Relaxed structures from a DFT study of SiClN(CH3)2 adsorbed on Si-terminated IrSi(011) (axes b < a < c)

They can include metastable forms and reference structures, such as a clean host or a free molecule. Learned potentials proposed many of the starting structures, and made any amorphous part.

A slab (C2ClH6Ir48NSi49), relaxed in rev-vdW-DF2 with the first 48 atoms held:
107
Lattice="13.176 0 0 -5.5698 11.9409 0 0 0 25" pbc="T T F"
Si 6.923 2.416 6
Si -0.296 2.818 6
Si 2.237 5.401 6
Si 8.194 5.803 6
Si -2.449 8.386 6
Si 3.507 8.788 6
Si 6.04 11.371 6
Si -1.179 11.774 6
Ir 0.398 0.6 6.788
Ir 4.62 2.107 6.788
Ir 8.888 3.585 6.788
Ir -0.066 5.092 6.788
Ir 4.201 6.571 6.788
Ir 8.423 8.078 6.788
Ir -0.485 9.556 6.788
Ir 3.737 11.063 6.788
Ir 6.696 0.194 7.05
Ir 10.963 1.672 7.05
Ir 2.009 3.179 7.05
Ir 6.277 4.657 7.05
Ir -2.677 6.164 7.05
Ir 1.59 7.643 7.05
Ir 5.812 9.15 7.05
Ir -3.096 10.628 7.05
Si 2.703 0.961 7.837
Si 8.66 1.364 7.837
Si 11.193 3.947 7.837
Si 3.973 4.349 7.837
Si 6.506 6.932 7.837
Si -0.713 7.334 7.837
Si 1.82 9.917 7.837
Si 7.777 10.319 7.837
Si 12.434 0.724 8.916
Si 5.215 1.126 8.916
Si 7.747 3.709 8.916
Si 0.528 4.111 8.916
Si 3.061 6.694 8.916
Si 9.018 7.096 8.916
Si -1.625 9.68 8.916
Si 4.331 10.082 8.916
Ir 10.131 0.415 9.704
Ir 1.222 1.894 9.704
Ir 5.444 3.401 9.704
Ir 9.712 4.879 9.704
Ir 0.758 6.386 9.704
Ir 5.025 7.864 9.704
Ir -3.929 9.371 9.704
Ir 0.339 10.849 9.704
Ir 3.315 0.004 9.92
Ir 7.521 1.508 9.917
Ir -1.376 2.975 9.913
Ir 2.852 4.497 9.931
Ir 7.113 5.965 9.916
Ir -1.853 7.471 9.913
Ir 2.426 8.954 9.932
Ir 6.644 10.46 9.917
Si 9.509 2.656 10.747
Si -1.188 5.27 10.731
Si 0.117 8.635 10.715
Si 2.625 11.244 10.738
Si -4.547 11.607 10.742
Si 3.506 2.278 10.762
Si 4.806 5.649 10.767
Si 7.321 8.243 10.755
Si 0.13 2.134 11.875
Si 6.132 2.517 11.885
Si 8.604 5.145 11.887
Si 1.471 5.482 11.858
Si 3.955 8.113 11.866
Si -3.208 8.465 11.895
Si -0.758 11.099 11.883
Si 5.27 11.471 11.883
Ir 6.85 0.307 12.61
Ir 10.988 1.867 12.603
Ir 2.168 3.281 12.617
Ir 6.255 4.876 12.568
Ir -2.506 6.256 12.634
Ir 1.681 7.811 12.621
Ir 5.976 9.251 12.609
Ir -3.052 10.805 12.587
Ir -0.478 4.325 12.736
Ir 4.206 1.351 12.828
Ir 8.366 2.901 12.795
Ir 8.012 7.325 12.824
Ir -0.958 8.817 12.802
Ir 3.324 10.313 12.779
Ir 7.507 11.838 12.807
Ir 3.685 5.859 13.137
Si 9.109 0.652 13.401
Si 1.873 1.056 13.427
Si 10.356 4.051 13.419
Si 8.242 9.609 13.417
Si 0.979 10.038 13.4
Si 4.42 3.616 13.473
Si -0.259 6.575 13.531
Si 5.704 7.056 13.465
Si 2.275 6.917 14.678
H 0.94 4.316 15.285
N 0.536 6.405 15.314
H -0.044 8.406 15.784
C 0.477 5.06 15.948
H -0.574 4.781 16.124
C -0.095 7.402 16.227
Cl 3.06 7.897 16.346
H -1.153 7.132 16.364
H 1.014 5.09 16.909
H 0.422 7.403 17.196

A slab (C2ClH6Ir48NSi49), relaxed in rev-vdW-DF2 with the first 48 atoms held:
107
Lattice="13.176 0 0 -5.5698 11.9409 0 0 0 25" pbc="T T F"
Si 6.923 2.416 6
Si -0.296 2.818 6
Si 2.237 5.401 6
Si 8.194 5.803 6
Si -2.449 8.386 6
Si 3.507 8.788 6
Si 6.04 11.371 6
Si -1.179 11.774 6
Ir 0.398 0.6 6.788
Ir 4.62 2.107 6.788
Ir 8.888 3.585 6.788
Ir -0.066 5.092 6.788
Ir 4.201 6.571 6.788
Ir 8.423 8.078 6.788
Ir -0.485 9.556 6.788
Ir 3.737 11.063 6.788
Ir 6.696 0.194 7.05
Ir 10.963 1.672 7.05
Ir 2.009 3.179 7.05
Ir 6.277 4.657 7.05
Ir -2.677 6.164 7.05
Ir 1.59 7.643 7.05
Ir 5.812 9.15 7.05
Ir -3.096 10.628 7.05
Si 2.703 0.961 7.837
Si 8.66 1.364 7.837
Si 11.193 3.947 7.837
Si 3.973 4.349 7.837
Si 6.506 6.932 7.837
Si -0.713 7.334 7.837
Si 1.82 9.917 7.837
Si 7.777 10.319 7.837
Si 12.434 0.724 8.916
Si 5.215 1.126 8.916
Si 7.747 3.709 8.916
Si 0.528 4.111 8.916
Si 3.061 6.694 8.916
Si 9.018 7.096 8.916
Si -1.625 9.68 8.916
Si 4.331 10.082 8.916
Ir 10.131 0.415 9.704
Ir 1.222 1.894 9.704
Ir 5.444 3.401 9.704
Ir 9.712 4.879 9.704
Ir 0.758 6.386 9.704
Ir 5.025 7.864 9.704
Ir -3.929 9.371 9.704
Ir 0.339 10.849 9.704
Ir -1.374 2.97 9.917
Ir 2.832 4.505 9.905
Ir 7.113 5.959 9.891
Ir -1.849 7.475 9.919
Ir 2.422 8.939 9.908
Ir 6.644 10.462 9.914
Ir 3.335 0.031 9.972
Ir 7.518 1.476 9.976
Si 3.485 2.33 10.686
Si 9.524 2.644 10.737
Si -1.172 5.255 10.737
Si 4.807 5.65 10.727
Si 7.312 8.24 10.726
Si 0.144 8.608 10.733
Si 2.636 11.206 10.732
Si -4.547 11.598 10.749
Si 0.109 2.112 11.885
Si 6.11 2.435 11.861
Si 8.593 5.088 11.867
Si 1.449 5.439 11.895
Si 3.886 8.097 11.895
Si -3.255 8.438 11.886
Si -0.734 11.035 11.865
Si 5.228 11.443 11.877
Ir 6.275 4.796 12.486
Ir 10.981 1.83 12.608
Ir 2.181 3.213 12.587
Ir -2.537 6.228 12.583
Ir 1.603 7.784 12.592
Ir 5.932 9.217 12.56
Ir -3.104 10.736 12.601
Ir 4.113 1.191 12.752
Ir 8.361 2.849 12.77
Ir -0.499 4.298 12.788
Ir 3.679 5.81 12.804
Ir 7.968 7.269 12.776
Ir -0.995 8.815 12.785
Ir 3.265 10.323 12.813
Ir 7.468 11.803 12.794
Ir 6.781 0.337 13.029
Si 1.817 1.014 13.45
Si 10.327 4.018 13.413
Si -0.281 6.571 13.412
Si 5.648 6.979 13.39
Si 8.191 9.549 13.401
Si 9.137 0.639 13.473
Si 4.433 3.585 13.485
Si 0.965 9.942 13.474
Si 5.38 1.176 14.691
H 7.071 3.661 15.16
N 5.057 2.98 15.257
H 3.04 2.53 15.809
C 6.219 3.693 15.853
H 5.952 4.746 16.034
C 3.903 3.082 16.204
H 3.628 4.143 16.304
Cl 5.112 0.133 16.477
H 6.486 3.211 16.806
H 4.186 2.675 17.183
